Relaxed point defects in AlNbO4 (Pbcn)

Each is one defect in a periodic cell, named by the atoms that it adds and removes. Nearby atoms may have rearranged, and its site needn't be the most stable one. Unless it was free, the lattice is the bulk crystal's, which may come from another functional.

One O vacancy (Al20Nb20O79), relaxed in r2SCAN:
119
Lattice="8.956 0 -4.7595 4.478 0 9.519 -4.478 -11.2994 -14.2785" pbc="T T T"
Al 4.414 -10.543 -17.797
O 5.506 -10.634 -16.289
O -1.036 -10.651 -14.621
O 3.447 -10.662 -14.631
O 1.018 -9.184 -13.883
O 5.496 -9.18 -13.896
Al 0.015 -10.55 -13.074
Al 4.492 -10.549 -13.082
Nb 4.478 -7.535 -13.099
O -1.017 -9.195 -12.28
O 3.479 -9.186 -12.282
O 1.05 -10.653 -11.521
O 5.531 -10.656 -11.528
O 1.232 -7.768 -11.511
O 5.722 -7.753 -11.511
Nb -2.217 -9.413 -10.703
Nb 2.252 -9.399 -10.704
Nb 6.716 -9.389 -10.717
Al 6.75 -6.391 -10.716
O -1.038 -10.663 -9.885
O 3.453 -10.652 -9.89
O 7.942 -10.604 -9.866
O -1.229 -7.771 -9.912
O 3.259 -7.764 -9.903
O 7.779 -7.767 -9.912
O 5.702 -6.28 -9.173
O 1.02 -9.197 -9.124
O 5.508 -9.175 -9.134
O 1.203 -6.297 -9.149
Al -0.005 -10.554 -8.326
Al 4.512 -10.558 -8.349
Nb 0.017 -7.544 -8.313
Nb 4.516 -7.498 -8.331
Al 2.242 -4.905 -8.326
Al 6.729 -4.891 -8.325
O 3.479 -9.177 -7.572
O -1.018 -9.19 -7.536
O 7.916 -9.15 -7.499
O -1.187 -6.285 -7.515
O 3.278 -6.3 -7.501
O 7.718 -6.3 -7.487
O 7.742 -3.53 -7.516
O 1.024 -10.651 -6.755
O 5.512 -10.649 -6.77
O 5.67 -7.753 -6.752
O 1.205 -5.01 -6.769
O 5.673 -4.992 -6.775
O 1.223 -7.787 -6.746
Nb 2.324 -9.465 -6.062
Nb 6.732 -9.43 -5.941
Al 2.245 -6.42 -5.946
Al 6.7 -6.395 -5.94
Nb 4.475 -3.757 -5.949
Nb 8.967 -3.763 -5.945
O 3.235 -7.804 -5.12
O 7.728 -7.755 -5.137
O -1.178 -5 -5.118
O 3.295 -5.013 -5.13
O 7.762 -4.995 -5.126
O 7.956 -2.095 -5.128
O 1.221 -6.279 -4.406
O 5.679 -6.284 -4.386
O 10.159 -6.298 -4.403
O 1.241 -3.529 -4.374
O 5.713 -3.533 -4.368
Nb 0.015 -7.479 -3.562
Nb 4.479 -7.542 -3.583
Al 2.256 -4.898 -3.573
Al 6.724 -4.903 -3.565
Nb 2.241 -1.887 -3.56
Nb 6.72 -1.902 -3.566
O 3.261 -3.532 -2.759
O 7.738 -3.537 -2.757
O 3.289 -6.29 -2.747
O 7.766 -6.294 -2.744
O 3.437 -0.625 -2.741
O 7.903 -0.642 -2.726
O 1.237 -7.771 -2.04
O 1.199 -5.007 -2.018
O 5.684 -5.001 -2.006
O 10.168 -4.998 -2.016
O 1.023 -2.097 -1.981
O 5.493 -2.111 -1.99
O 9.973 -2.107 -1.999
Al 2.254 -6.4 -1.197
Al 6.722 -6.404 -1.187
Nb 4.488 -3.765 -1.184
Nb 8.97 -3.77 -1.183
Al 4.487 -0.75 -1.188
Al 8.965 -0.751 -1.181
O 3.283 -5.001 -0.369
O 7.768 -5.006 -0.362
O 3.463 -2.105 -0.379
O 7.95 -2.115 -0.378
O 1.23 -3.531 0.384
O 5.707 -3.537 0.388
O 10.19 -3.534 0.382
O 1.05 -0.581 0.388
O 5.526 -0.644 0.369
O 10.008 -0.643 0.369
Al 2.247 -4.897 1.186
Nb 2.239 -1.867 1.188
Nb 6.729 -1.882 1.189
Nb 11.209 -1.879 1.195
O 3.262 -3.529 2
O 7.735 -3.538 1.999
O 3.445 -0.645 2.02
O 7.925 -0.649 2.015
O 5.503 -2.111 2.768
O 9.98 -2.112 2.764
Nb 4.489 -3.76 3.558
Al 4.493 -0.749 3.574
Al 8.967 -0.747 3.569
O 3.474 -2.11 4.384
O 7.953 -2.108 4.382
O 5.523 -0.644 5.14
O 10.013 -0.647 5.126
O 3.44 -0.641 6.789
Al 4.481 -0.729 8.354
